Relaxed point defects in EuPdSn (Pnma)

Each is one defect in a periodic cell, named by the atoms that it adds and removes. Nearby atoms may have rearranged, and its site needn't be the most stable one. Unless it was free, the lattice is the bulk crystal's, which may come from another functional.

One interstitial H atom (Eu8HPd8Sn8, net moment 0.1 μB), relaxed in r2SCAN with the lattice free:
25
Lattice="-7.5345 -0.0069 -0.0491 -0.0534 0.0009 -8.0494 -0.0086 -9.4132 0.0011" pbc="T T T"
Sn -5.063 -5.956 -7.508
Sn -5.063 -1.202 -7.507
Pd -2.228 -5.944 -7.309
Pd -2.229 -1.198 -7.313
Eu -7.379 -8.286 -6.613
Eu -7.37 -3.581 -6.577
Eu -3.687 -3.574 -5.69
Eu -3.603 -8.281 -5.618
Pd -5.98 -5.943 -4.908
Pd -5.98 -1.212 -4.907
Sn -1.27 -5.95 -4.722
Sn -1.269 -1.201 -4.725
Sn -6.191 -8.286 -3.471
Sn -6.32 -3.58 -3.45
H -3.276 -3.577 -3.408
Pd -1.496 -8.284 -3.287
Pd -1.571 -3.577 -3.318
Eu -3.877 -5.835 -2.575
Eu -3.874 -1.32 -2.576
Eu -0.102 -5.94 -1.574
Eu -0.101 -1.211 -1.575
Pd -5.25 -8.289 -0.891
Pd -5.273 -3.58 -0.815
Sn -2.446 -8.28 -0.714
Sn -2.361 -3.575 -0.617
